Relaxed structures from a DFT study of a regular O atom near the interface of amorphous HfO2 on amorphous InGaZn4O7

They can include metastable forms and reference structures, such as a clean host or a free molecule. Learned potentials proposed many of the starting structures, and made any amorphous part.

A reaction's end (Ga11HHf40In11O157Zn44, charge +1), relaxed in r2SCAN:
264
Lattice="11 0 0 0 11 0 0 0 26.5684" pbc="T T T"
O 4.395 8.619 0.133
O 10.955 7.118 0.551
O 2.955 6.48 0.656
In 1.484 2.514 0.841
O 6.789 8.976 0.895
O 9.725 9.5 0.865
Zn 0.166 10.784 1.045
Zn 7.343 7.113 1.102
O 6.181 5.549 1.308
Zn 5.911 1.801 1.422
Zn 2.856 8.372 1.42
O 1.306 4.476 1.475
O 1.862 9.965 1.511
O 5.177 10.986 1.52
In 8.002 10.524 1.566
Zn 4.428 6.012 1.943
O 10.874 1.573 2.016
Zn 3.335 0.059 2.15
Zn 10.181 7.939 2.167
O 7.811 1.45 2.305
O 2.64 1.862 2.474
Zn 5.555 9.159 2.475
O 5.431 3.236 2.609
O 8.922 4.129 2.661
Zn 6.952 4.375 2.668
Ga 9.317 2.364 2.754
O 8.438 7.26 2.77
O 4.267 7.812 2.841
Zn 1.487 5.183 3.215
O 3.465 5.438 3.613
O 7.065 9.963 3.565
Zn 1 1.843 3.708
In 3.743 3.22 3.73
O 0.129 6.508 3.653
O 10.28 9.177 3.897
O 4.008 10.565 4.001
In 9.068 5.712 4.102
Zn 5.801 0.235 4.364
O 1.732 3.53 4.441
Zn 8.22 8.675 4.404
O 9.978 1.878 4.497
Ga 3.679 7.092 4.534
O 7.114 4.89 4.605
O 2.215 8.343 4.582
Zn 10.153 10.941 4.694
Ga 0.421 7.959 4.758
O 5.028 2.048 5.03
O 1.295 0.301 5.091
Ga 2.755 10.031 5.161
Zn 6.369 3.357 5.387
O 8.294 7.209 5.65
O 5.056 7.383 5.711
Zn 1.042 4.687 5.906
O 10.05 4.955 5.855
Zn 9.576 3.06 6.068
Zn 6.549 6.156 6.063
O 8.928 10.416 6.103
O 2.335 6.077 6.336
O 6.019 10.842 6.375
Ga 1.212 1.349 6.636
O 0.094 7.953 6.564
O 7.778 2.414 6.7
Zn 5.377 8.986 6.742
Zn 4.7 1.305 6.77
O 5.356 4.496 6.825
Ga 7.698 0.496 6.919
O 0.469 2.983 6.924
O 3.311 9.504 6.882
In 9.483 6.584 7.301
O 2.882 1.151 7.42
Zn 3.733 5.301 7.433
Zn 10.201 9.572 7.357
Zn 1.994 7.653 7.537
O 0.164 0.277 7.723
O 7.623 5.558 7.929
In 6.625 3.653 8.307
O 6.364 8.34 8.345
O 5.288 2.03 8.517
Ga 2.674 10.451 8.46
O 7.7 0.226 8.732
Zn 0.722 3.92 8.675
O 10.67 5.544 8.718
O 3.598 6.859 8.847
O 9.433 8.395 8.758
O 2.667 4.146 8.884
O 1.514 9.049 8.856
Zn 3.343 2.342 9.187
Ga 0.268 0.953 9.439
Zn 4.663 8.363 9.464
Zn 5.757 0.515 9.597
H 9.008 3.218 9.616
In 6.763 6.452 9.593
O 4.209 10.249 9.591
O 2.057 0.762 9.84
O 10.734 2.646 9.792
In 7.719 9.312 9.796
O 8.081 3.19 9.97
O 5.522 4.753 10.064
In 10.976 8.968 10.313
Zn 8.319 1.208 10.428
In 3.276 5.533 10.438
Ga 10.315 5.937 10.45
O 10.113 10.931 10.395
O 8.461 6.147 10.87
O 6.083 7.975 10.862
O 4.051 2.076 11.036
O 0.578 7.115 11.045
O 6.893 10.992 11.095
Zn 5.266 3.474 11.484
O 8.969 8.891 11.498
In 3.326 10.955 11.528
Zn 8.452 4.351 11.686
O 10.449 4.57 11.717
Zn 10.739 2.636 11.779
O 1.566 9.784 11.915
O 2.337 4.56 12.048
O 3.724 6.908 12.05
Zn 2.072 7.95 12.183
O 9.042 1.612 12.293
Zn 9.451 10.637 12.282
Zn 2.671 2.616 12.408
Zn 8.32 7.423 12.562
Ga 5.175 7.943 12.591
O 4.724 9.737 12.579
O 0.96 1.799 12.97
Zn 6.374 10.795 12.96
Zn 0.475 5.492 13.118
O 5.094 4.053 13.271
O 3.675 0.929 13.447
O 6.574 7.032 13.416
O 8.12 4.093 13.528
Zn 3.383 5.099 13.662
Zn 1.054 10.85 13.705
O 6.495 1.634 13.785
O 1.405 7.101 13.78
Ga 8.236 2.268 13.889
O 9.577 6.641 13.865
O 10.215 9.957 13.896
Zn 6.468 5.117 14.003
O 7.177 9.593 14.276
O 2.891 3.177 14.391
Zn 10.754 8.115 14.366
O 10.881 4.255 14.63
Zn 4.07 10.249 14.599
Hf 4.755 2.228 14.71
O 4.524 8.186 14.698
O 2.184 9.697 14.873
Hf 1.076 2.673 15.002
O 9.325 1.528 15.177
Hf 9.261 5.262 15.378
Hf 2.587 7.703 15.446
Hf 8.75 10.314 15.391
O 3.071 5.736 15.469
Hf 6.509 7.852 15.544
O 0.984 0.827 15.592
O 7.256 5.895 15.623
O 4.736 0.664 16.016
O 5.05 3.738 16.072
O 8.479 8.329 16.108
O 8.171 3.739 16.2
O 0.652 7.915 16.169
O 7.52 0.469 16.524
O 10.258 9.98 16.636
O 1.789 3.302 16.805
Hf 1.321 10.272 16.883
O 5.369 6.581 17.01
O 5.876 9.109 17.011
O 9.812 6.017 17.133
Hf 8.712 2.063 17.237
Hf 3.349 4.618 17.162
O 2.913 8.784 17.189
Hf 6.578 4.711 17.39
Hf 10.118 8.021 17.499
Hf 5.837 0.076 17.671
O 1.94 0.704 18.085
O 10.222 3.508 18.061
Hf 4.469 7.92 18.207
O 10.151 1.023 18.286
O 7.232 2.877 18.334
O 2.963 6.242 18.324
Hf 0.886 2.302 18.521
O 4.875 4.288 18.52
O 7.671 5.801 18.73
O 0.351 9.383 18.655
O 8.745 8.669 18.916
O 7.499 0.311 18.989
O 4.733 9.881 18.974
O 5.08 1.494 19.204
O 2.309 3.812 19.195
Hf 9.549 5.104 19.195
O 0.259 6.833 19.302
Hf 9.353 10.606 19.574
O 5.631 7.416 19.839
Hf 4.177 3.234 20.102
Hf 1.823 5.676 20.093
Hf 7.199 1.991 20.326
Hf 7.654 7.699 20.307
O 8.638 3.637 20.387
Hf 1.072 8.784 20.398
O 0.619 2.001 20.52
O 2.743 7.568 20.623
O 2.388 10.322 20.569
Hf 4.348 10.975 20.561
O 10.936 4.669 20.74
O 8.976 1.123 20.847
O 8.965 6.401 20.937
O 5.888 3.418 21.112
O 10.868 10.35 21.057
O 3.325 1.675 21.188
O 3.549 4.986 21.198
O 8.339 9.52 21.282
O 6.157 0.52 21.429
Hf 10.002 2.743 21.58
Hf 4.681 7.379 21.679
Hf 1.575 0.727 21.85
O 4.7 9.445 21.893
O 10.944 7.982 22.064
O 6.701 7.988 22.167
O 1.392 5.936 22.317
Hf 10.202 5.898 22.477
O 5.734 5.883 22.643
O 7.846 2.534 22.667
Hf 6.582 10.04 22.721
O 1.71 3.236 22.944
Hf 9.881 9.871 22.855
O 10.829 1.149 22.955
Hf 6.532 4.07 22.976
O 1.623 9.719 23.001
Hf 2.931 4.663 23.147
O 10.288 3.944 23.212
O 8.265 5.487 23.441
O 3.56 7.294 23.366
Hf 1.528 7.706 23.468
O 4.612 3.481 23.63
O 8.274 10.886 23.559
O 2.371 0.989 23.783
O 8.829 8.267 23.784
Hf 7.102 7.077 24.099
O 5.716 0.594 24.233
Hf 0.524 2.471 24.495
O 10.948 6.718 24.48
O 6.044 8.89 24.505
Hf 7.753 1.511 24.65
O 10.775 9.676 24.74
Hf 4.059 1.884 24.856
Zn 9.127 4.149 24.91
O 2.449 5.684 24.856
O 7.172 3.577 24.972
Hf 1.838 10.432 24.998
O 9.536 2.097 25.116
O 5.592 6.114 25.255
O 2.139 8.415 25.29
Hf 3.908 7.166 25.467
O 2.388 2.924 25.573
Hf 9.845 8.098 25.643
O 10.974 4.109 25.747
O 3.656 0.03 25.777
O 8.188 6.992 25.909
O 0.818 0.883 26.049
Hf 5.556 10.189 26.058
O 7.277 0.403 26.315
Zn 5.899 4.402 26.26
O 5.092 2.612 26.391
Hf 1.089 5.641 26.406

A reaction's end (Ga11HHf40In11O157Zn44, charge +1), relaxed in r2SCAN:
264
Lattice="11 0 0 0 11 0 0 0 26.5684" pbc="T T T"
O 4.388 8.602 0.136
O 10.94 7.103 0.554
O 2.942 6.468 0.658
In 1.47 2.501 0.843
O 6.782 8.959 0.907
O 9.713 9.489 0.867
Zn 7.332 7.095 1.107
Zn 0.158 10.771 1.054
O 6.173 5.532 1.323
Zn 5.909 1.765 1.397
Zn 2.84 8.365 1.411
O 1.282 4.463 1.474
O 1.847 9.955 1.541
O 5.158 10.957 1.531
In 7.991 10.507 1.579
Zn 4.422 6.022 1.945
O 10.867 1.555 2.043
Zn 3.322 0.053 2.165
Zn 10.148 7.927 2.154
O 7.809 1.423 2.341
O 2.631 1.862 2.477
Zn 5.541 9.138 2.482
O 5.429 3.189 2.593
O 8.92 4.111 2.661
Zn 6.944 4.323 2.657
Ga 9.312 2.345 2.781
O 8.421 7.245 2.803
O 4.231 7.812 2.85
Zn 1.487 5.167 3.206
O 3.466 5.424 3.607
O 0.133 6.513 3.647
O 7.042 9.943 3.581
Zn 1.002 1.84 3.716
In 3.756 3.205 3.729
O 10.234 9.19 3.895
O 3.989 10.649 4.043
In 9.08 5.688 4.092
Zn 5.809 0.248 4.372
O 1.74 3.527 4.45
Zn 8.216 8.684 4.444
O 9.964 1.899 4.539
Ga 3.602 7.081 4.546
O 7.113 4.86 4.584
O 2.198 8.391 4.561
Ga 0.415 7.995 4.713
Zn 10.13 10.956 4.724
O 1.256 0.302 5.106
O 5.052 2.108 5.082
Ga 2.745 10.06 5.182
Zn 6.415 3.374 5.515
O 8.222 7.185 5.701
O 5.014 7.443 5.665
Zn 6.457 6.209 5.841
Zn 1.084 4.708 5.912
O 10.063 5.004 5.871
Zn 9.579 3.091 6.121
O 8.904 10.383 6.115
O 2.407 6.114 6.278
O 6.019 10.827 6.387
O 0.127 7.997 6.529
Ga 1.17 1.388 6.635
Zn 4.656 1.25 6.752
O 7.78 2.422 6.768
Zn 5.387 8.977 6.776
Ga 7.7 0.493 6.944
O 0.477 3.046 6.933
O 5.512 4.684 6.949
O 3.313 9.49 6.893
In 9.561 6.701 7.258
O 2.836 1.128 7.389
Zn 10.261 9.628 7.393
Zn 3.77 5.369 7.486
Zn 2.062 7.728 7.507
O 0.045 0.398 7.708
O 7.901 5.281 8.258
O 6.382 8.218 8.358
O 5.186 1.981 8.495
In 6.521 3.573 8.471
Ga 2.672 10.483 8.467
Zn 0.661 3.922 8.728
H 8.727 4.999 8.711
O 9.433 8.403 8.727
O 7.67 0.248 8.757
O 10.499 5.496 8.763
O 1.412 9.149 8.765
O 2.622 4.18 8.869
O 3.503 6.931 8.856
Zn 3.293 2.373 9.223
Ga 0.233 0.969 9.456
Zn 4.654 8.364 9.497
Zn 5.745 0.529 9.648
O 4.196 10.249 9.591
In 6.712 6.441 9.693
O 2.041 0.793 9.832
O 10.701 2.646 9.839
In 7.732 9.325 9.81
O 5.343 4.877 10.023
In 10.987 8.978 10.326
O 7.364 3.102 10.436
O 10.091 10.906 10.38
Zn 8.267 1.332 10.462
In 3.27 5.531 10.456
Ga 10.291 5.95 10.526
O 8.427 6.126 10.925
O 6.069 8.03 10.894
O 4.08 2.101 11.036
O 0.623 7.109 10.976
O 6.916 10.965 11.111
Zn 5.579 3.338 11.408
O 8.989 8.85 11.491
In 3.319 10.994 11.54
Zn 8.421 4.264 11.676
Zn 10.765 2.643 11.8
O 10.422 4.574 11.758
O 1.571 9.788 11.891
O 2.293 4.593 12.079
O 3.724 6.909 12.072
Zn 2.076 7.958 12.181
O 9.084 1.602 12.314
Zn 9.423 10.627 12.259
Zn 2.743 2.664 12.408
Zn 8.303 7.417 12.594
Ga 5.158 7.963 12.634
O 4.705 9.757 12.587
O 1.017 1.815 12.972
Zn 6.377 10.783 12.964
Zn 0.575 5.431 13.12
O 5.138 4.019 13.176
O 6.554 7.014 13.428
O 3.697 0.95 13.456
O 8.171 4.094 13.581
Zn 3.48 5.111 13.627
Zn 1.035 10.868 13.707
O 6.531 1.62 13.784
O 1.39 7.113 13.765
Ga 8.268 2.264 13.897
O 9.558 6.656 13.893
O 10.212 9.962 13.88
Zn 6.476 5.08 14.003
O 7.187 9.571 14.267
O 2.942 3.207 14.398
Zn 10.75 8.116 14.356
O 10.926 4.256 14.646
Zn 4.065 10.269 14.607
Hf 4.796 2.238 14.692
O 4.526 8.2 14.691
O 2.177 9.706 14.861
Hf 1.132 2.682 15
O 9.328 1.513 15.198
Hf 9.275 5.248 15.359
O 3.103 5.752 15.436
Hf 2.58 7.708 15.425
Hf 8.75 10.311 15.387
Hf 6.515 7.835 15.547
O 0.994 0.842 15.602
O 7.264 5.884 15.628
O 4.75 0.679 16.016
O 5.096 3.764 16.04
O 8.469 8.335 16.127
O 8.191 3.738 16.232
O 0.653 7.904 16.163
O 7.523 0.454 16.532
O 10.267 9.972 16.62
O 1.828 3.307 16.814
Hf 1.322 10.27 16.881
O 5.37 6.57 17.011
O 5.868 9.101 17.007
Hf 3.377 4.635 17.132
O 9.81 6.009 17.134
Hf 8.72 2.051 17.243
O 2.913 8.78 17.175
Hf 6.597 4.703 17.388
Hf 10.114 8.012 17.487
Hf 5.837 0.068 17.669
O 1.948 0.694 18.09
O 10.236 3.497 18.076
Hf 4.466 7.917 18.199
O 10.157 1.009 18.292
O 7.234 2.863 18.342
O 2.964 6.233 18.317
Hf 0.9 2.297 18.523
O 4.877 4.266 18.503
O 0.353 9.37 18.648
O 7.674 5.805 18.744
O 8.753 8.657 18.924
O 7.496 0.296 18.995
O 4.728 9.873 18.973
O 5.081 1.483 19.209
O 2.305 3.799 19.218
Hf 9.555 5.099 19.194
O 0.259 6.819 19.308
Hf 9.35 10.597 19.575
O 5.624 7.406 19.836
Hf 4.175 3.222 20.093
Hf 1.825 5.663 20.092
Hf 7.195 1.98 20.327
Hf 7.651 7.679 20.3
O 8.635 3.628 20.394
Hf 1.066 8.769 20.392
O 0.618 1.986 20.52
O 2.738 7.557 20.625
O 2.385 10.307 20.572
Hf 4.345 10.962 20.562
O 10.934 4.659 20.746
O 8.972 1.112 20.853
O 8.965 6.39 20.943
O 5.884 3.408 21.113
O 10.864 10.334 21.056
O 3.323 1.663 21.188
O 3.557 4.986 21.199
O 8.333 9.508 21.29
O 6.153 0.506 21.433
Hf 10.002 2.731 21.576
Hf 4.677 7.361 21.676
Hf 1.572 0.714 21.847
O 4.698 9.428 21.892
O 10.941 7.969 22.068
O 6.697 7.967 22.165
O 1.391 5.924 22.319
Hf 10.201 5.882 22.476
O 7.836 2.515 22.678
O 5.728 5.87 22.657
Hf 6.58 10.021 22.717
O 1.708 3.225 22.945
Hf 9.873 9.857 22.852
O 10.824 1.133 22.956
Hf 6.526 4.053 22.978
O 1.62 9.707 23.005
Hf 2.93 4.651 23.144
O 10.284 3.926 23.214
O 8.261 5.47 23.446
O 3.557 7.285 23.369
Hf 1.525 7.694 23.467
O 4.607 3.464 23.632
O 8.267 10.866 23.574
O 2.359 0.977 23.786
O 8.825 8.247 23.784
Hf 7.096 7.059 24.099
O 5.709 0.578 24.241
Hf 0.517 2.459 24.492
O 10.948 6.703 24.485
O 6.042 8.875 24.509
Hf 7.745 1.498 24.653
O 10.765 9.665 24.742
Hf 4.048 1.869 24.854
Zn 9.119 4.133 24.908
O 2.447 5.666 24.858
O 7.163 3.562 24.979
Hf 1.825 10.419 24.998
O 9.529 2.08 25.12
O 5.587 6.101 25.267
O 2.129 8.402 25.295
Hf 3.901 7.15 25.467
O 2.377 2.907 25.576
Hf 9.838 8.082 25.637
O 10.965 4.096 25.747
O 3.645 0.012 25.779
O 8.18 6.981 25.917
O 0.808 0.868 26.06
Hf 5.545 10.172 26.058
O 7.251 0.409 26.341
Zn 5.886 4.387 26.264
O 5.076 2.601 26.388
Hf 1.078 5.63 26.4

A reaction's end (Ga11HHf40In11O157Zn44, charge +1), relaxed in r2SCAN:
264
Lattice="11 0 0 0 11 0 0 0 26.5684" pbc="T T T"
O 4.389 8.626 0.169
O 10.96 7.109 0.537
O 2.962 6.481 0.67
In 1.473 2.495 0.843
O 9.729 9.491 0.84
O 6.794 8.962 0.894
Zn 7.357 7.1 1.101
Zn 0.182 10.761 1.051
O 6.19 5.538 1.312
Zn 5.941 1.79 1.414
O 1.31 4.459 1.473
Zn 2.868 8.354 1.483
O 1.866 9.946 1.547
O 5.193 10.976 1.526
In 8.01 10.505 1.564
O 10.884 1.55 2.021
Zn 4.448 6.026 1.961
Zn 3.35 0.043 2.146
Zn 10.191 7.929 2.151
O 7.833 1.429 2.309
O 2.654 1.846 2.457
Zn 5.563 9.123 2.486
O 5.488 3.202 2.641
O 8.944 4.114 2.668
Zn 6.982 4.378 2.663
Ga 9.332 2.346 2.76
O 8.455 7.247 2.759
O 4.274 7.786 2.898
Zn 1.509 5.168 3.207
O 3.492 5.398 3.6
O 0.159 6.505 3.625
O 7.079 9.946 3.559
Zn 1.022 1.82 3.703
In 3.754 3.2 3.697
O 10.304 9.174 3.864
O 4.023 10.578 4.002
In 9.102 5.713 4.092
Zn 5.823 0.222 4.347
O 1.748 3.511 4.421
Zn 8.258 8.7 4.425
O 9.998 1.86 4.499
O 7.142 4.891 4.617
Ga 3.657 7.012 4.622
O 2.238 8.335 4.577
Ga 0.445 7.962 4.723
Zn 10.19 10.925 4.701
O 5.032 2.034 5.026
O 1.307 0.281 5.089
Ga 2.779 10.015 5.156
Zn 6.347 3.36 5.331
O 8.343 7.211 5.631
O 5.089 7.36 5.737
O 10.095 4.964 5.837
Zn 1.104 4.697 5.891
Zn 9.64 3.065 6.045
Zn 6.603 6.186 6.047
O 8.957 10.351 6.083
O 2.465 6.069 6.244
O 6.044 10.838 6.37
O 0.147 7.936 6.532
Ga 1.216 1.356 6.623
Zn 4.667 1.246 6.722
O 7.83 2.397 6.681
Zn 5.398 8.967 6.765
Ga 7.749 0.456 6.899
O 0.519 3.012 6.894
O 5.405 4.421 6.869
O 3.356 9.508 6.875
In 9.539 6.613 7.29
O 2.878 1.131 7.402
Zn 10.315 9.578 7.379
Zn 3.783 5.273 7.493
Zn 2.015 7.64 7.525
O 0.071 0.379 7.688
O 7.667 5.652 7.917
In 6.876 3.729 8.178
O 6.367 8.365 8.4
Ga 2.667 10.448 8.445
O 5.157 1.822 8.597
O 7.701 0.186 8.704
Zn 0.701 3.889 8.673
O 10.778 5.581 8.657
O 9.492 8.387 8.741
O 1.406 9.126 8.731
O 3.482 6.902 8.813
O 2.654 4.144 8.876
H 5.795 2.217 9.28
Zn 3.249 2.336 9.265
Ga 0.225 0.974 9.435
Zn 5.8 0.127 9.465
Zn 4.669 8.276 9.491
O 4.137 10.15 9.623
In 6.778 6.417 9.683
O 2.031 0.756 9.813
O 10.718 2.663 9.814
In 7.837 9.265 9.814
O 7.013 2.856 10.051
O 5.313 4.973 10.067
In 0.022 8.968 10.328
Zn 8.166 1.346 10.42
In 3.266 5.55 10.438
Ga 10.384 5.929 10.389
O 10.111 10.888 10.356
O 8.554 6.154 10.752
O 6.09 7.974 10.92
O 0.687 7.112 10.962
O 4.017 2.124 11.084
O 6.928 10.887 11.055
Zn 5.56 3.43 11.322
In 3.335 0.012 11.532
O 9.029 8.873 11.541
Zn 10.65 2.731 11.766
O 10.523 4.678 11.786
O 1.581 9.827 11.924
O 2.335 4.608 12.08
O 3.699 6.91 12.113
O 9.019 1.636 12.236
Zn 2.08 7.994 12.185
Zn 9.484 10.692 12.227
Zn 2.675 2.671 12.401
Zn 8.753 5.279 12.418
Ga 5.152 7.946 12.602
O 4.702 9.744 12.607
Zn 6.361 10.796 12.893
O 0.927 1.893 12.974
Zn 8.122 7.976 12.963
Zn 0.759 5.426 13.099
O 5.154 3.985 13.155
O 3.634 0.921 13.492
O 6.458 6.995 13.536
Zn 3.552 5.137 13.588
O 8.139 4.119 13.744
Zn 1.042 10.906 13.713
O 6.509 1.588 13.76
Ga 8.236 2.271 13.823
O 1.363 7.158 13.768
O 9.378 6.673 13.892
O 10.217 9.975 13.867
O 7.315 9.525 14.08
Zn 6.383 5.026 14.162
Zn 10.719 8.099 14.311
O 2.927 3.222 14.4
Zn 4.032 10.266 14.628
Hf 4.77 2.226 14.659
O 10.927 4.36 14.669
O 4.483 8.263 14.794
O 2.128 9.726 14.92
Hf 1.101 2.734 14.989
O 9.269 1.534 15.168
O 3.117 5.783 15.383
Hf 8.741 10.33 15.362
Hf 9.264 5.261 15.469
Hf 2.526 7.729 15.468
O 0.964 0.897 15.604
O 7.243 5.883 15.728
Hf 6.409 7.784 15.651
O 4.739 0.709 16.032
O 5.13 3.802 15.98
O 0.577 7.842 16.145
O 8.409 8.364 16.122
O 8.22 3.767 16.328
O 7.487 0.437 16.503
O 10.255 9.989 16.576
O 1.808 3.359 16.814
Hf 1.296 10.334 16.901
Hf 3.376 4.654 17.072
O 5.305 6.587 17.05
O 5.832 9.115 17.052
O 9.772 6.048 17.234
O 2.824 8.799 17.236
Hf 8.69 2.022 17.254
Hf 6.583 4.684 17.448
Hf 10.066 8.066 17.48
Hf 5.813 0.083 17.684
O 1.95 0.747 18.087
O 10.221 3.508 18.098
O 10.152 1.015 18.275
O 2.922 6.22 18.263
Hf 4.381 7.932 18.265
O 7.206 2.853 18.358
Hf 0.888 2.343 18.534
O 4.833 4.237 18.473
O 0.279 9.434 18.652
O 7.623 5.797 18.794
O 8.707 8.681 18.916
O 7.507 0.328 18.968
O 4.689 9.893 18.984
O 5.071 1.487 19.227
Hf 9.515 5.095 19.231
O 2.28 3.801 19.257
O 0.316 6.909 19.368
Hf 9.357 10.604 19.582
O 5.622 7.432 19.839
Hf 4.153 3.226 20.101
Hf 1.833 5.679 20.087
Hf 7.181 1.979 20.345
Hf 7.638 7.699 20.312
O 8.616 3.635 20.405
Hf 1.055 8.758 20.368
O 0.604 1.995 20.526
O 2.803 7.594 20.52
O 2.371 10.319 20.547
Hf 4.327 10.972 20.579
O 10.927 4.682 20.741
O 8.97 1.119 20.85
O 8.976 6.419 20.938
O 5.871 3.418 21.111
O 10.866 10.34 21.062
O 3.309 1.673 21.199
O 3.576 5.027 21.18
O 8.332 9.518 21.287
O 6.152 0.506 21.435
Hf 9.994 2.735 21.587
Hf 4.675 7.381 21.678
Hf 1.562 0.705 21.842
O 4.684 9.446 21.911
O 10.942 8.003 22.074
O 6.689 7.987 22.172
O 1.409 5.979 22.29
Hf 10.214 5.902 22.474
O 7.836 2.522 22.666
O 5.722 5.881 22.657
Hf 6.563 10.039 22.743
Hf 9.857 9.864 22.846
O 10.828 1.16 22.951
O 1.736 3.305 22.978
Hf 6.535 4.069 22.971
O 1.671 9.729 22.999
Hf 2.972 4.719 23.145
O 10.291 3.946 23.208
O 8.26 5.487 23.427
O 3.541 7.279 23.358
Hf 1.514 7.729 23.483
O 4.619 3.489 23.639
O 8.263 10.884 23.569
O 2.35 1.019 23.783
O 8.808 8.271 23.79
Hf 7.091 7.066 24.103
O 5.712 0.586 24.237
Hf 0.543 2.484 24.485
O 10.942 6.71 24.468
O 6.016 8.874 24.519
Hf 7.755 1.514 24.659
O 10.795 9.642 24.706
Hf 4.054 1.897 24.861
Zn 9.133 4.15 24.907
O 2.455 5.691 24.871
O 7.176 3.581 24.969
Hf 1.843 10.442 24.992
O 9.54 2.1 25.105
O 5.581 6.117 25.267
O 2.152 8.428 25.295
Hf 3.904 7.186 25.484
O 2.393 2.917 25.596
Hf 9.841 8.087 25.637
O 10.978 4.107 25.746
O 3.653 0.035 25.777
O 8.191 6.968 25.903
O 0.81 0.87 26.047
Hf 5.552 10.188 26.072
O 7.275 0.403 26.323
Zn 5.898 4.403 26.258
O 5.101 2.609 26.395
Hf 1.099 5.629 26.414
